Relaxed structures from a DFT study of an adlayer of atomic O on Ni(111)

They can include metastable forms and reference structures, such as a clean host or a free molecule. Learned potentials proposed many of the starting structures, and made any amorphous part.

A slab (Ni64O, net moment 39.7 μB), relaxed in rev-vdW-DF2 with the first 32 atoms held:
65
Lattice="9.8909 0 0 -4.9455 8.5658 0 0 0 20" pbc="T T F"
Ni 0 0 6
Ni 2.473 0 6
Ni 4.946 0 6
Ni 7.418 0 6
Ni -1.236 2.141 6
Ni 1.236 2.141 6
Ni 3.709 2.141 6
Ni 6.182 2.141 6
Ni -2.473 4.283 6
Ni 0 4.283 6
Ni 2.473 4.283 6
Ni 4.946 4.283 6
Ni -3.709 6.424 6
Ni -1.236 6.424 6
Ni 1.236 6.424 6
Ni 3.709 6.424 6
Ni 0 1.428 8.019
Ni 2.473 1.428 8.019
Ni 4.946 1.428 8.019
Ni 7.418 1.428 8.019
Ni -1.236 3.569 8.019
Ni 1.236 3.569 8.019
Ni 3.709 3.569 8.019
Ni 6.182 3.569 8.019
Ni -2.473 5.71 8.019
Ni 0 5.71 8.019
Ni 2.473 5.71 8.019
Ni 4.946 5.71 8.019
Ni -3.709 7.852 8.019
Ni -1.236 7.852 8.019
Ni 1.236 7.852 8.019
Ni 3.709 7.852 8.019
Ni 1.251 0.704 10.049
Ni 3.713 0.707 10.04
Ni 6.175 0.703 10.049
Ni 8.658 0.712 10.025
Ni 2.473 2.849 10.026
Ni 4.952 2.849 10.026
Ni 0.002 2.852 10.025
Ni 7.423 2.852 10.026
Ni -1.232 5.007 10.049
Ni 1.237 4.992 10.026
Ni 3.713 4.993 10.031
Ni 6.189 4.993 10.026
Ni -2.466 7.138 10.04
Ni 0.002 7.136 10.04
Ni 2.477 7.138 10.026
Ni 4.95 7.138 10.026
Ni 9.888 0 12.022
Ni -1.232 2.139 12.026
Ni 1.234 2.144 12.022
Ni 6.193 2.144 12.022
Ni 3.713 2.188 12.014
Ni 0.009 4.271 12.022
Ni 2.479 4.28 12.027
Ni 4.952 4.279 12.028
Ni 7.421 4.272 12.022
Ni 1.288 6.395 12.015
Ni 3.716 6.421 12.026
Ni 6.144 6.398 12.013
Ni 2.488 8.563 12.021
Ni 2.443 0.018 12.12
Ni 4.986 0.015 12.121
Ni -1.231 6.381 12.12
O -1.228 7.846 13.206

A slab (Ni64O, net moment 40 μB), relaxed in rev-vdW-DF2 with the first 32 atoms held:
65
Lattice="9.8909 0 0 -4.9455 8.5658 0 0 0 20" pbc="T T F"
Ni 0 0 6
Ni 2.473 0 6
Ni 4.946 0 6
Ni 7.418 0 6
Ni -1.236 2.141 6
Ni 1.236 2.141 6
Ni 3.709 2.141 6
Ni 6.182 2.141 6
Ni -2.473 4.283 6
Ni 0 4.283 6
Ni 2.473 4.283 6
Ni 4.946 4.283 6
Ni -3.709 6.424 6
Ni -1.236 6.424 6
Ni 1.236 6.424 6
Ni 3.709 6.424 6
Ni 0 1.428 8.019
Ni 2.473 1.428 8.019
Ni 4.946 1.428 8.019
Ni 7.418 1.428 8.019
Ni -1.236 3.569 8.019
Ni 1.236 3.569 8.019
Ni 3.709 3.569 8.019
Ni 6.182 3.569 8.019
Ni -2.473 5.71 8.019
Ni 0 5.71 8.019
Ni 2.473 5.71 8.019
Ni 4.946 5.71 8.019
Ni -3.709 7.852 8.019
Ni -1.236 7.852 8.019
Ni 1.236 7.852 8.019
Ni 3.709 7.852 8.019
Ni 1.24 0.711 10.019
Ni 3.705 0.705 10.043
Ni 6.186 0.711 10.029
Ni 8.666 0.706 10.044
Ni 0.012 2.848 10.044
Ni 2.468 2.847 10.043
Ni 4.947 2.851 10.02
Ni 7.423 2.851 10.019
Ni -1.233 4.993 10.029
Ni 1.24 4.992 10.028
Ni 3.714 4.993 10.028
Ni 6.185 4.996 10.02
Ni -2.468 7.145 10.043
Ni 0.004 7.134 10.027
Ni 2.478 7.135 10.027
Ni 4.949 7.146 10.044
Ni 6.187 2.14 12.021
Ni 3.755 2.159 12.012
Ni 8.619 2.163 12.012
Ni -2.468 4.28 12.021
Ni 0.005 4.29 12.023
Ni 2.479 4.288 12.024
Ni 4.95 4.281 12.021
Ni -1.22 6.416 12.024
Ni 1.243 6.42 12.03
Ni 3.707 6.415 12.023
Ni 6.19 6.376 12.012
Ni 0.016 8.555 12.024
Ni 2.469 8.558 12.023
Ni 1.241 2.174 12.125
Ni -2.431 8.541 12.126
Ni 4.919 8.546 12.125
O 1.243 0.709 13.22

A slab (Ni64O4, net moment 38.9 μB), relaxed in rev-vdW-DF2 with the first 32 atoms held:
68
Lattice="9.8909 0 0 -4.9455 8.5658 0 0 0 20" pbc="T T F"
Ni 0 0 6
Ni 2.473 0 6
Ni 4.946 0 6
Ni 7.418 0 6
Ni -1.236 2.141 6
Ni 1.236 2.141 6
Ni 3.709 2.141 6
Ni 6.182 2.141 6
Ni -2.473 4.283 6
Ni 0 4.283 6
Ni 2.473 4.283 6
Ni 4.946 4.283 6
Ni -3.709 6.424 6
Ni -1.236 6.424 6
Ni 1.236 6.424 6
Ni 3.709 6.424 6
Ni 0 1.428 8.019
Ni 2.473 1.428 8.019
Ni 4.946 1.428 8.019
Ni 7.418 1.428 8.019
Ni -1.236 3.569 8.019
Ni 1.236 3.569 8.019
Ni 3.709 3.569 8.019
Ni 6.182 3.569 8.019
Ni -2.473 5.71 8.019
Ni 0 5.71 8.019
Ni 2.473 5.71 8.019
Ni 4.946 5.71 8.019
Ni -3.709 7.852 8.019
Ni -1.236 7.852 8.019
Ni 1.236 7.852 8.019
Ni 3.709 7.852 8.019
Ni 1.238 0.712 10.019
Ni 3.713 0.712 10.02
Ni 6.184 0.712 10.019
Ni 8.659 0.712 10.02
Ni 0.004 2.851 10.019
Ni 4.949 2.851 10.019
Ni -1.234 4.995 10.019
Ni 1.241 4.995 10.02
Ni 3.711 4.995 10.019
Ni 6.186 4.995 10.02
Ni -2.469 7.134 10.019
Ni 2.476 7.134 10.019
Ni 2.477 2.852 10.062
Ni 7.423 2.852 10.062
Ni 0.005 7.135 10.062
Ni 4.95 7.135 10.062
Ni 0.005 4.278 11.981
Ni 4.951 4.278 11.981
Ni -2.467 8.561 11.981
Ni 2.478 8.561 11.981
Ni 1.269 2.152 12.091
Ni 3.688 2.153 12.093
Ni 6.215 2.152 12.091
Ni 8.633 2.153 12.093
Ni 2.478 4.247 12.091
Ni 7.423 4.247 12.091
Ni -1.203 6.435 12.091
Ni 1.215 6.436 12.093
Ni 3.742 6.435 12.091
Ni 6.16 6.435 12.093
Ni 0.005 8.529 12.091
Ni 4.95 8.529 12.091
O 0.008 1.421 13.186
O 4.954 1.422 13.186
O -2.465 5.704 13.186
O 2.48 5.704 13.186

A slab (Ni64O4, net moment 39 μB), relaxed in rev-vdW-DF2 with the first 32 atoms held:
68
Lattice="9.8909 0 0 -4.9455 8.5658 0 0 0 20" pbc="T T F"
Ni 0 0 6
Ni 2.473 0 6
Ni 4.946 0 6
Ni 7.418 0 6
Ni -1.236 2.141 6
Ni 1.236 2.141 6
Ni 3.709 2.141 6
Ni 6.182 2.141 6
Ni -2.473 4.283 6
Ni 0 4.283 6
Ni 2.473 4.283 6
Ni 4.946 4.283 6
Ni -3.709 6.424 6
Ni -1.236 6.424 6
Ni 1.236 6.424 6
Ni 3.709 6.424 6
Ni 0 1.428 8.019
Ni 2.473 1.428 8.019
Ni 4.946 1.428 8.019
Ni 7.418 1.428 8.019
Ni -1.236 3.569 8.019
Ni 1.236 3.569 8.019
Ni 3.709 3.569 8.019
Ni 6.182 3.569 8.019
Ni -2.473 5.71 8.019
Ni 0 5.71 8.019
Ni 2.473 5.71 8.019
Ni 4.946 5.71 8.019
Ni -3.709 7.852 8.019
Ni -1.236 7.852 8.019
Ni 1.236 7.852 8.019
Ni 3.709 7.852 8.019
Ni 1.244 0.706 10.04
Ni 3.71 0.708 10.005
Ni 6.176 0.706 10.022
Ni 8.662 0.71 10.024
Ni 0.006 2.848 10.019
Ni 4.941 2.847 10.022
Ni 7.432 2.858 10.046
Ni -1.235 4.998 10.019
Ni 1.244 4.995 10.025
Ni 3.714 4.997 10.025
Ni 6.187 4.996 10.024
Ni -2.47 7.142 10.039
Ni 2.48 7.134 10.024
Ni 2.477 2.854 10.066
Ni 0.007 7.133 10.067
Ni 4.951 7.135 10.066
Ni 7.39 0.016 11.989
Ni 6.211 2.15 11.988
Ni 4.953 4.239 11.991
Ni 0.007 4.278 11.982
Ni 8.624 2.15 12.1
Ni 1.234 2.176 12.084
Ni 3.722 2.168 12.096
Ni 7.417 4.239 12.1
Ni 2.487 4.255 12.097
Ni -1.197 6.393 12.084
Ni 1.229 6.438 12.1
Ni 3.744 6.437 12.103
Ni 6.158 6.428 12.094
Ni 0.036 8.549 12.097
Ni 4.943 8.53 12.095
Ni -2.458 8.564 12.087
O 3.745 0.728 13.208
O -0.006 1.418 13.192
O -2.474 5.695 13.189
O 2.485 5.704 13.198

A slab (Ni64O4, net moment 39.1 μB), relaxed in rev-vdW-DF2 with the first 32 atoms held:
68
Lattice="9.8909 0 0 -4.9455 8.5658 0 0 0 20" pbc="T T F"
Ni 0 0 6
Ni 2.473 0 6
Ni 4.946 0 6
Ni 7.418 0 6
Ni -1.236 2.141 6
Ni 1.236 2.141 6
Ni 3.709 2.141 6
Ni 6.182 2.141 6
Ni -2.473 4.283 6
Ni 0 4.283 6
Ni 2.473 4.283 6
Ni 4.946 4.283 6
Ni -3.709 6.424 6
Ni -1.236 6.424 6
Ni 1.236 6.424 6
Ni 3.709 6.424 6
Ni 0 1.428 8.019
Ni 2.473 1.428 8.019
Ni 4.946 1.428 8.019
Ni 7.418 1.428 8.019
Ni -1.236 3.569 8.019
Ni 1.236 3.569 8.019
Ni 3.709 3.569 8.019
Ni 6.182 3.569 8.019
Ni -2.473 5.71 8.019
Ni 0 5.71 8.019
Ni 2.473 5.71 8.019
Ni 4.946 5.71 8.019
Ni -3.709 7.852 8.019
Ni -1.236 7.852 8.019
Ni 1.236 7.852 8.019
Ni 3.709 7.852 8.019
Ni 1.252 0.716 10.045
Ni 3.712 0.709 10.023
Ni 6.178 0.706 10.045
Ni 8.655 0.711 10.021
Ni -0.004 2.846 10.043
Ni 2.475 2.853 10.022
Ni 4.961 2.858 10.044
Ni 7.421 2.851 10.023
Ni -1.221 5 10.043
Ni 1.239 4.992 10.022
Ni 3.706 4.988 10.042
Ni 6.185 4.994 10.023
Ni -2.477 7.13 10.044
Ni 0.002 7.135 10.022
Ni 2.489 7.141 10.043
Ni 4.948 7.133 10.023
Ni 0.033 0.011 11.987
Ni 3.741 2.153 11.987
Ni -2.44 4.294 11.986
Ni 1.269 6.435 11.986
Ni 2.444 0.01 12.093
Ni 1.238 2.098 12.095
Ni 8.647 2.131 12.09
Ni 6.154 2.151 12.092
Ni 4.948 4.239 12.094
Ni -0.027 4.293 12.091
Ni 2.467 4.274 12.091
Ni -1.233 6.38 12.093
Ni 3.681 6.435 12.092
Ni 6.175 6.415 12.09
Ni 2.474 8.521 12.094
Ni -0.008 8.555 12.088
O 7.4 1.405 13.2
O 1.219 3.547 13.2
O 4.927 5.689 13.199
O -1.256 7.83 13.2

A slab (Ni64O4, net moment 39.1 μB), relaxed in rev-vdW-DF2 with the first 32 atoms held:
68
Lattice="9.8909 0 0 -4.9455 8.5658 0 0 0 20" pbc="T T F"
Ni 0 0 6
Ni 2.473 0 6
Ni 4.946 0 6
Ni 7.418 0 6
Ni -1.236 2.141 6
Ni 1.236 2.141 6
Ni 3.709 2.141 6
Ni 6.182 2.141 6
Ni -2.473 4.283 6
Ni 0 4.283 6
Ni 2.473 4.283 6
Ni 4.946 4.283 6
Ni -3.709 6.424 6
Ni -1.236 6.424 6
Ni 1.236 6.424 6
Ni 3.709 6.424 6
Ni 0 1.428 8.019
Ni 2.473 1.428 8.019
Ni 4.946 1.428 8.019
Ni 7.418 1.428 8.019
Ni -1.236 3.569 8.019
Ni 1.236 3.569 8.019
Ni 3.709 3.569 8.019
Ni 6.182 3.569 8.019
Ni -2.473 5.71 8.019
Ni 0 5.71 8.019
Ni 2.473 5.71 8.019
Ni 4.946 5.71 8.019
Ni -3.709 7.852 8.019
Ni -1.236 7.852 8.019
Ni 1.236 7.852 8.019
Ni 3.709 7.852 8.019
Ni 1.246 0.705 10.037
Ni 3.712 0.71 10.005
Ni 6.179 0.708 10.021
Ni 8.661 0.711 10.023
Ni 2.476 2.841 10.04
Ni 7.434 2.845 10.02
Ni 0.007 2.861 10.038
Ni 4.941 2.862 10.047
Ni -1.231 4.999 10.018
Ni 1.241 4.996 10.024
Ni 3.715 4.997 10.022
Ni 6.185 4.997 10.02
Ni 0.005 7.144 10.042
Ni 2.48 7.123 10.047
Ni 4.951 7.145 10.041
Ni -2.47 7.131 10.058
Ni 6.221 2.156 11.988
Ni 7.418 4.238 11.985
Ni 2.485 4.251 11.989
Ni 2.451 8.55 11.992
Ni 0 0.008 12.088
Ni 4.992 0.036 12.105
Ni 1.238 2.183 12.078
Ni 3.721 2.17 12.097
Ni 8.625 2.154 12.094
Ni 0.006 4.293 12.088
Ni 4.949 4.252 12.1
Ni -3.687 6.429 12.085
Ni -1.264 6.398 12.082
Ni 1.276 6.447 12.101
Ni 3.687 6.438 12.098
Ni -2.451 8.525 12.08
O 3.707 0.729 13.209
O -0.004 1.447 13.199
O 0.018 5.729 13.2
O 4.952 5.707 13.195

A slab (Ni64O6, net moment 37.3 μB), relaxed in rev-vdW-DF2 with the first 32 atoms held:
70
Lattice="9.8909 0 0 -4.9455 8.5658 0 0 0 20" pbc="T T F"
Ni 0 0 6
Ni 2.473 0 6
Ni 4.946 0 6
Ni 7.418 0 6
Ni -1.236 2.141 6
Ni 1.236 2.141 6
Ni 3.709 2.141 6
Ni 6.182 2.141 6
Ni -2.473 4.283 6
Ni 0 4.283 6
Ni 2.473 4.283 6
Ni 4.946 4.283 6
Ni -3.709 6.424 6
Ni -1.236 6.424 6
Ni 1.236 6.424 6
Ni 3.709 6.424 6
Ni 0 1.428 8.019
Ni 2.473 1.428 8.019
Ni 4.946 1.428 8.019
Ni 7.418 1.428 8.019
Ni -1.236 3.569 8.019
Ni 1.236 3.569 8.019
Ni 3.709 3.569 8.019
Ni 6.182 3.569 8.019
Ni -2.473 5.71 8.019
Ni 0 5.71 8.019
Ni 2.473 5.71 8.019
Ni 4.946 5.71 8.019
Ni -3.709 7.852 8.019
Ni -1.236 7.852 8.019
Ni 1.236 7.852 8.019
Ni 3.709 7.852 8.019
Ni 1.242 0.706 10.04
Ni 3.718 0.709 9.993
Ni 6.193 0.707 10.046
Ni 8.658 0.716 10.019
Ni 0.008 2.85 9.992
Ni 2.483 2.854 10.04
Ni 4.945 2.853 10.022
Ni 7.428 2.863 10.047
Ni -1.238 4.984 10.047
Ni 1.236 4.992 10.019
Ni 6.192 4.991 10.039
Ni -2.471 7.14 10.022
Ni 0.011 7.132 10.046
Ni 2.482 7.133 10.033
Ni 3.725 5.007 10.053
Ni 4.944 7.119 10.053
Ni 6.214 2.092 12.037
Ni 2.508 4.239 12.032
Ni -1.177 6.42 12.037
Ni -4.89 8.557 12.032
Ni 2.47 0.019 12.07
Ni 7.407 0.024 12.075
Ni -1.223 2.134 12.065
Ni 1.251 2.133 12.074
Ni 3.691 2.134 12.07
Ni 0.013 4.274 12.065
Ni 4.928 4.261 12.078
Ni -3.7 6.45 12.078
Ni 1.209 6.422 12.075
Ni 0.035 8.545 12.076
Ni -2.465 4.278 12.267
Ni 3.744 6.404 12.275
O 3.741 0.695 13.192
O 0.019 2.844 13.201
O 6.079 3.443 13.206
O 2.365 5.598 13.197
O -2.415 5.862 13.206
O 3.752 8.001 13.197

A slab (Ni64O6, net moment 37.7 μB), relaxed in rev-vdW-DF2 with the first 32 atoms held:
70
Lattice="9.8909 0 0 -4.9455 8.5658 0 0 0 20" pbc="T T F"
Ni 0 0 6
Ni 2.473 0 6
Ni 4.946 0 6
Ni 7.418 0 6
Ni -1.236 2.141 6
Ni 1.236 2.141 6
Ni 3.709 2.141 6
Ni 6.182 2.141 6
Ni -2.473 4.283 6
Ni 0 4.283 6
Ni 2.473 4.283 6
Ni 4.946 4.283 6
Ni -3.709 6.424 6
Ni -1.236 6.424 6
Ni 1.236 6.424 6
Ni 3.709 6.424 6
Ni 0 1.428 8.019
Ni 2.473 1.428 8.019
Ni 4.946 1.428 8.019
Ni 7.418 1.428 8.019
Ni -1.236 3.569 8.019
Ni 1.236 3.569 8.019
Ni 3.709 3.569 8.019
Ni 6.182 3.569 8.019
Ni -2.473 5.71 8.019
Ni 0 5.71 8.019
Ni 2.473 5.71 8.019
Ni 4.946 5.71 8.019
Ni -3.709 7.852 8.019
Ni -1.236 7.852 8.019
Ni 1.236 7.852 8.019
Ni 3.709 7.852 8.019
Ni 1.242 0.727 10.041
Ni 3.709 0.711 10.016
Ni 6.191 0.711 10.019
Ni 8.659 0.707 10.015
Ni 7.427 2.849 10.048
Ni 0.007 2.853 10.038
Ni 4.948 2.858 10.023
Ni 1.239 5.001 10.02
Ni 3.709 4.992 10.031
Ni 6.193 5.001 10.015
Ni -2.473 7.131 10.018
Ni 0.004 7.136 10.042
Ni 2.484 7.134 9.994
Ni 2.472 2.838 10.054
Ni -1.227 4.991 10.052
Ni 4.972 7.121 10.077
Ni 2.472 0.005 12.032
Ni 2.527 4.273 12.03
Ni 4.925 4.307 12.035
Ni 4.955 8.537 12.026
Ni 0.004 8.562 12.049
Ni 3.725 2.142 12.082
Ni 6.221 2.126 12.069
Ni 8.625 2.139 12.078
Ni -2.433 4.245 12.07
Ni -0.009 4.32 12.078
Ni -1.193 6.409 12.077
Ni 1.217 6.44 12.075
Ni 3.714 6.41 12.078
Ni 2.484 8.56 12.063
Ni 1.275 2.135 12.276
Ni 6.17 6.421 12.334
O -0.102 1.327 13.2
O 4.968 1.423 13.185
O 1.282 3.728 13.202
O 6.176 4.798 13.227
O 2.476 7.128 13.195
O -2.324 7.235 13.227

A slab (Ni64O6, net moment 37.4 μB), relaxed in rev-vdW-DF2 with the first 32 atoms held:
70
Lattice="9.8909 0 0 -4.9455 8.5658 0 0 0 20" pbc="T T F"
Ni 0 0 6
Ni 2.473 0 6
Ni 4.946 0 6
Ni 7.418 0 6
Ni -1.236 2.141 6
Ni 1.236 2.141 6
Ni 3.709 2.141 6
Ni 6.182 2.141 6
Ni -2.473 4.283 6
Ni 0 4.283 6
Ni 2.473 4.283 6
Ni 4.946 4.283 6
Ni -3.709 6.424 6
Ni -1.236 6.424 6
Ni 1.236 6.424 6
Ni 3.709 6.424 6
Ni 0 1.428 8.019
Ni 2.473 1.428 8.019
Ni 4.946 1.428 8.019
Ni 7.418 1.428 8.019
Ni -1.236 3.569 8.019
Ni 1.236 3.569 8.019
Ni 3.709 3.569 8.019
Ni 6.182 3.569 8.019
Ni -2.473 5.71 8.019
Ni 0 5.71 8.019
Ni 2.473 5.71 8.019
Ni 4.946 5.71 8.019
Ni -3.709 7.852 8.019
Ni -1.236 7.852 8.019
Ni 1.236 7.852 8.019
Ni 3.709 7.852 8.019
Ni 1.24 0.707 10.046
Ni 3.713 0.71 9.995
Ni 6.184 0.711 10.035
Ni 8.662 0.722 10.021
Ni 0.001 2.845 10.015
Ni 2.481 2.858 10.041
Ni 4.949 2.85 10.017
Ni -1.242 4.987 10.038
Ni 1.235 4.994 10.02
Ni 3.722 4.992 10.024
Ni 6.193 4.989 10.039
Ni -2.472 7.141 10.02
Ni 0.011 7.131 10.047
Ni 2.477 7.141 10.018
Ni 4.95 7.129 10.048
Ni 7.446 2.859 10.08
Ni 7.386 0.005 12.042
Ni 6.188 2.105 12.027
Ni -0.004 4.283 12.031
Ni -1.179 6.419 12.035
Ni 2.459 0.007 12.08
Ni 1.268 2.139 12.065
Ni 3.689 2.138 12.068
Ni 2.503 4.268 12.059
Ni 4.923 4.26 12.072
Ni 1.231 6.433 12.082
Ni 3.745 6.402 12.066
Ni -3.723 6.459 12.079
Ni -4.911 8.52 12.074
Ni 0.026 8.541 12.076
Ni -1.217 2.116 12.332
Ni -2.47 4.282 12.271
O 8.638 0.5 13.227
O 3.733 0.697 13.187
O 0.154 2.96 13.237
O 6.071 3.452 13.21
O 2.478 5.707 13.176
O -2.43 5.874 13.201

A slab (Ni64O6, net moment 36.3 μB), relaxed in rev-vdW-DF2 with the first 32 atoms held:
70
Lattice="9.8909 0 0 -4.9455 8.5658 0 0 0 20" pbc="T T F"
Ni 0 0 6
Ni 2.473 0 6
Ni 4.946 0 6
Ni 7.418 0 6
Ni -1.236 2.141 6
Ni 1.236 2.141 6
Ni 3.709 2.141 6
Ni 6.182 2.141 6
Ni -2.473 4.283 6
Ni 0 4.283 6
Ni 2.473 4.283 6
Ni 4.946 4.283 6
Ni -3.709 6.424 6
Ni -1.236 6.424 6
Ni 1.236 6.424 6
Ni 3.709 6.424 6
Ni 0 1.428 8.019
Ni 2.473 1.428 8.019
Ni 4.946 1.428 8.019
Ni 7.418 1.428 8.019
Ni -1.236 3.569 8.019
Ni 1.236 3.569 8.019
Ni 3.709 3.569 8.019
Ni 6.182 3.569 8.019
Ni -2.473 5.71 8.019
Ni 0 5.71 8.019
Ni 2.473 5.71 8.019
Ni 4.946 5.71 8.019
Ni -3.709 7.852 8.019
Ni -1.236 7.852 8.019
Ni 1.236 7.852 8.019
Ni 3.709 7.852 8.019
Ni 3.717 0.709 10.034
Ni 8.66 0.708 10.041
Ni 2.486 2.847 10.047
Ni 4.955 2.849 10.029
Ni 0.007 2.854 10.017
Ni -1.222 4.985 10.026
Ni 1.249 4.994 9.991
Ni 3.72 4.99 10.045
Ni 6.191 4.991 10
Ni -2.463 7.135 9.996
Ni 0.019 7.149 10.049
Ni 2.472 7.14 10.02
Ni 4.95 7.152 10.033
Ni 1.236 0.699 10.052
Ni 6.182 0.718 10.099
Ni 7.423 2.832 10.052
Ni 1.306 2.129 12.03
Ni -2.402 4.303 12.024
Ni -3.698 6.414 11.968
Ni -1.254 6.361 12.015
Ni 3.747 6.378 12.035
Ni -1.209 2.16 12.073
Ni 3.694 2.157 12.073
Ni 0.007 4.295 12.061
Ni 2.518 4.259 12.077
Ni 4.946 4.325 12.066
Ni 1.257 6.399 12.064
Ni -2.492 8.53 12.062
Ni 2.459 8.549 12.085
Ni 6.25 2.153 12.237
Ni 0.032 8.505 12.243
Ni -4.903 8.533 12.285
O 4.888 1.466 13.22
O 0.071 1.563 13.201
O 6.251 3.753 13.186
O 1.271 4.961 13.191
O -1.343 7.702 13.191
O 3.619 7.729 13.206

A slab (Ni64O8, net moment 34.1 μB), relaxed in rev-vdW-DF2 with the first 32 atoms held:
72
Lattice="9.8909 0 0 -4.9455 8.5658 0 0 0 20" pbc="T T F"
Ni 0 0 6
Ni 2.473 0 6
Ni 4.946 0 6
Ni 7.418 0 6
Ni -1.236 2.141 6
Ni 1.236 2.141 6
Ni 3.709 2.141 6
Ni 6.182 2.141 6
Ni -2.473 4.283 6
Ni 0 4.283 6
Ni 2.473 4.283 6
Ni 4.946 4.283 6
Ni -3.709 6.424 6
Ni -1.236 6.424 6
Ni 1.236 6.424 6
Ni 3.709 6.424 6
Ni 0 1.428 8.019
Ni 2.473 1.428 8.019
Ni 4.946 1.428 8.019
Ni 7.418 1.428 8.019
Ni -1.236 3.569 8.019
Ni 1.236 3.569 8.019
Ni 3.709 3.569 8.019
Ni 6.182 3.569 8.019
Ni -2.473 5.71 8.019
Ni 0 5.71 8.019
Ni 2.473 5.71 8.019
Ni 4.946 5.71 8.019
Ni -3.709 7.852 8.019
Ni -1.236 7.852 8.019
Ni 1.236 7.852 8.019
Ni 3.709 7.852 8.019
Ni 1.256 0.705 10.012
Ni 3.702 0.718 10.043
Ni 6.199 0.701 10.012
Ni 2.49 2.842 10.012
Ni 7.438 2.846 10.012
Ni -0.007 2.859 10.043
Ni -1.219 4.984 10.012
Ni 3.729 4.988 10.012
Ni 6.175 5 10.043
Ni 0.02 7.129 10.012
Ni 2.466 7.142 10.043
Ni 4.963 7.125 10.012
Ni 8.658 0.712 10.074
Ni 4.949 2.853 10.074
Ni 1.24 4.995 10.074
Ni -2.47 7.136 10.074
Ni 1.264 2.125 11.982
Ni 6.227 2.115 11.977
Ni -2.445 4.266 11.982
Ni 2.518 4.256 11.977
Ni -1.191 6.398 11.977
Ni 3.737 6.408 11.982
Ni -4.9 8.539 11.977
Ni 0.028 8.549 11.982
Ni -1.202 2.127 12.266
Ni 3.738 2.118 12.266
Ni 0.029 4.26 12.266
Ni 4.979 4.268 12.266
Ni -3.68 6.401 12.266
Ni 1.27 6.41 12.266
Ni 2.502 8.543 12.266
Ni -2.439 8.551 12.265
O 3.892 0.607 13.268
O 7.314 1.487 13.263
O 0.183 2.749 13.268
O 3.605 3.628 13.263
O 6.365 4.89 13.268
O -0.104 5.77 13.263
O 2.656 7.032 13.268
O -3.813 7.911 13.263

A slab (Ni64O8, net moment 33.6 μB), relaxed in rev-vdW-DF2 with the first 32 atoms held:
72
Lattice="9.8909 0 0 -4.9455 8.5658 0 0 0 20" pbc="T T F"
Ni 0 0 6
Ni 2.473 0 6
Ni 4.946 0 6
Ni 7.418 0 6
Ni -1.236 2.141 6
Ni 1.236 2.141 6
Ni 3.709 2.141 6
Ni 6.182 2.141 6
Ni -2.473 4.283 6
Ni 0 4.283 6
Ni 2.473 4.283 6
Ni 4.946 4.283 6
Ni -3.709 6.424 6
Ni -1.236 6.424 6
Ni 1.236 6.424 6
Ni 3.709 6.424 6
Ni 0 1.428 8.019
Ni 2.473 1.428 8.019
Ni 4.946 1.428 8.019
Ni 7.418 1.428 8.019
Ni -1.236 3.569 8.019
Ni 1.236 3.569 8.019
Ni 3.709 3.569 8.019
Ni 6.182 3.569 8.019
Ni -2.473 5.71 8.019
Ni 0 5.71 8.019
Ni 2.473 5.71 8.019
Ni 4.946 5.71 8.019
Ni -3.709 7.852 8.019
Ni -1.236 7.852 8.019
Ni 1.236 7.852 8.019
Ni 3.709 7.852 8.019
Ni 1.241 0.695 10.046
Ni 3.707 0.721 10.044
Ni 6.197 0.703 10.034
Ni 2.462 2.862 10.02
Ni 4.956 2.866 10.018
Ni 7.432 2.867 10.039
Ni 1.245 4.977 10.031
Ni 6.184 4.984 10.039
Ni 0.011 7.141 9.994
Ni -2.469 7.154 10.022
Ni 2.476 7.153 10.009
Ni 4.953 7.155 10.011
Ni 8.666 0.723 10.087
Ni -0.014 2.859 10.055
Ni -1.236 4.993 10.054
Ni 3.713 4.982 10.05
Ni 3.718 6.411 11.949
Ni 4.962 0.005 12.04
Ni 1.226 2.13 11.998
Ni 6.134 2.135 11.997
Ni 3.73 2.157 11.989
Ni -3.702 6.449 11.987
Ni 1.25 6.432 11.988
Ni -1.216 6.465 11.993
Ni 8.628 2.157 12.212
Ni 0.04 4.308 12.159
Ni 4.967 4.29 12.248
Ni -2.466 4.355 12.232
Ni 2.44 8.508 12.209
Ni 2.499 0.026 12.312
Ni 2.482 4.273 12.25
Ni -4.917 8.55 12.284
O 7.235 1.438 13.202
O 1.251 5.16 13.244
O 3.701 7.656 13.227
O -1.096 7.79 13.223
O 1.24 0.892 13.295
O 3.729 3.421 13.261
O -1.18 3.627 13.276
O 6.174 5.188 13.262
